Relaxed structures: amorphous Ta88Ti12 oxide

A learned potential made each cell by melting and quenching, and DFT then relaxed it at 0 K.

A cell of the glass, with its volume free (O73Ta26Ti4), relaxed in r2SCAN+rVV10:
103
Lattice="11.0155 0 0 0 11.0155 0 0 0 11.0155" pbc="T T T"
O 5.954 0.023 0.346
Ta 10.808 9.31 0.252
O 3.971 5.447 0.381
O 4.615 2.636 0.515
Ta 7.876 10.96 0.54
O 1.069 7.488 0.751
Ta 3.554 1.131 0.917
O 10.094 5.335 1.062
Ta 5.237 6.778 1.083
O 8.998 9.392 1.185
Ta 9.267 3.588 1.399
O 7.345 3.597 1.589
O 6.865 7.747 1.634
O 8.624 1.392 1.669
O 10.903 2.819 2.003
O 3.713 7.472 2.114
O 0.575 9.484 2.095
O 2.317 1.733 2.316
O 5.808 5.52 2.37
Ta 1.904 7.869 2.482
O 7.26 10.526 2.504
O 3.928 10.824 2.451
Ta 8.112 8.529 2.776
O 9.413 7.215 3.141
O 9.001 4.577 3.191
Ta 6.829 4.185 3.31
O 0.963 6.61 3.41
Ta 0.985 2.313 3.523
Ta 8.359 0.728 3.609
O 9.357 9.893 3.699
O 10.353 1.01 3.777
O 5.193 3.491 3.941
O 2.204 9.145 3.877
Ti 0.195 10.211 3.884
O 7.663 2.405 4.006
Ta 10.246 5.771 4.139
O 0.261 4.146 4.209
O 2.512 3.317 4.331
O 7.082 8.349 4.348
Ta 3.52 10.657 4.288
O 1.621 0.501 4.462
O 7.111 5.515 4.617
O 4.242 1.259 4.806
O 4.821 9.6 5.206
O 7.347 10.943 5.188
O 0.082 9.21 5.351
Ta 4.418 3.051 5.594
O 0.495 2.331 5.663
O 9.242 5.925 5.711
Ta 1.482 4.022 5.932
O 0.784 5.866 5.942
Ta 6.605 9.366 5.855
O 3.357 4.804 6.095
O 5.704 4.7 6.462
Ta 7.436 5.742 6.454
O 6.009 7.196 6.46
Ti 1.555 1.053 6.624
O 2.835 2.455 6.606
O 8.414 8.84 6.629
O 2.641 10.623 6.607
O 5.762 2.241 6.701
O 2.978 7.294 6.811
Ta 4.462 6.151 7.039
Ti 10.323 9.279 6.999
O 10.88 0.208 7.319
O 8.407 1.374 7.514
Ta 1.173 7.056 7.475
O 10.34 7.508 7.453
O 7.97 4.298 7.648
O 1.144 3.91 7.817
O 1.188 8.972 7.838
O 6.394 9.321 7.926
Ta 6.723 1.867 8.266
O 7.661 6.699 8.374
O 2.004 1.098 8.517
Ti 7.972 8.57 8.545
O 3.979 9.232 8.577
O 9.417 9.791 8.637
Ta 2.435 10.24 8.693
O 5.571 0.561 8.766
O 4.607 5.682 8.78
Ta 9.657 0.752 8.85
O 1.408 6.434 9.167
O 10.75 2.172 9.3
O 3.411 3.437 9.268
O 6.384 3.418 9.381
O 9.735 5.572 9.445
Ta 1.511 2.962 9.52
Ta 7.928 4.94 9.485
Ta 5.386 9.832 9.839
O 7.932 1.115 9.899
O 7.38 9.432 10.146
O 1.219 9.866 10.183
Ta 4.757 4.193 10.276
O 10.093 7.859 10.354
O 3.632 10.78 10.459
O 8.808 3.605 10.566
O 1.054 4.38 10.642
Ta 0.078 6.089 10.647
O 6.494 5.573 10.674
O 9.917 10.996 10.733
O 5.07 8.197 10.753
O 2.103 1.775 10.927

A cell of the glass, with its volume free (O73Ta26Ti4), relaxed in r2SCAN+rVV10:
103
Lattice="11.0499 0 0 0 11.0499 0 0 0 11.0499" pbc="T T T"
Ta 10.016 6.721 0.093
O 3.155 1.429 0.199
O 9.425 1.285 0.554
O 3.779 9.936 0.673
Ta 10.366 10.458 0.673
Ta 7.381 1.652 0.894
O 3.207 5.294 0.934
O 7.504 3.657 1.014
O 9.986 8.448 1.059
O 4.894 7.44 1.316
O 5.562 1.472 1.392
O 0.046 5.68 1.478
Ti 4.061 0.486 1.571
O 1.968 8.164 1.639
O 0.238 2.907 1.728
O 8.558 6.657 1.888
O 0.436 0.108 2.048
O 8.948 10.244 2.076
O 5.81 5.356 2.228
Ti 4.11 5.996 2.389
O 7.853 1.502 2.689
Ta 7.609 5.078 2.671
O 2.774 1 2.803
Ta 8.839 8.522 2.786
O 6.908 8.632 2.945
O 9.267 3.995 3.071
Ta 0.105 4.71 3.065
O 4.658 10.37 3.083
Ta 0.952 1.653 3.169
O 1.997 6.007 3.316
O 10.751 8.255 3.435
Ta 1.52 8.03 3.544
O 1.407 3.507 3.759
O 4.004 7.459 3.758
O 6.805 3.489 3.876
O 10.271 1.715 3.999
O 4.118 4.719 3.951
Ta 5.338 8.807 4.032
O 2.233 9.663 4.088
Ta 8.534 2.33 4.288
O 7.611 6.012 4.275
O 4.388 1.742 4.527
O 10.586 5.72 4.541
Ta 3.395 0.074 4.728
O 8.737 9.016 4.704
O 1.575 1.124 4.93
Ta 5.202 3.351 4.99
Ta 2.78 5.599 5.249
O 8.041 0.761 5.301
O 1.531 7.254 5.382
O 6.38 7.995 5.512
O 4.769 9.94 5.454
O 8.782 3.523 5.785
O 10.666 10.698 5.771
Ta 8.932 10.3 5.992
O 6.116 4.87 6.055
Ta 7.208 6.478 6.169
O 3.823 3.996 6.31
O 1.398 4.926 6.25
O 5.998 2.279 6.412
Ta 10.959 6.282 6.423
O 3.855 6.519 6.471
O 9.022 6.752 6.473
O 2.853 0.045 6.6
Ta 1.041 0.725 6.868
O 10.902 2.218 6.858
Ta 9.515 3.305 7.569
Ta 4.775 5.192 7.634
O 0.194 7.793 7.601
O 10.518 4.976 7.691
O 8.824 9.498 7.746
O 8.281 1.783 7.824
O 6.134 6.527 7.865
O 0.367 10.526 8.12
Ta 6.394 1.843 8.173
O 6.631 10.895 8.189
O 1.88 1.772 8.315
O 8.058 4.493 8.343
O 5.673 3.749 8.6
Ti 10.601 9.02 8.767
O 4.669 1.241 8.891
O 3.297 5.133 8.905
O 2.809 10.03 9.389
Ta 2.981 0.831 9.49
O 9.93 2.998 9.513
Ta 7.567 9.919 9.455
O 9.451 7.722 9.666
O 7.094 2.413 10.041
Ta 7.313 4.363 10.042
O 6.51 8.477 10.041
O 9.409 10.259 10.016
O 3.396 7.386 10.173
O 0.748 6.538 10.253
Ta 2.203 5.336 10.399
O 1.341 3.71 10.468
O 5.969 5.632 10.477
O 0.608 9.264 10.546
O 0.666 0.762 10.557
O 8.867 5.314 10.71
Ti 5.271 7.289 10.675
Ta 10.97 2.392 10.904
Ta 2.467 8.855 10.949
O 7.141 11.022 10.901
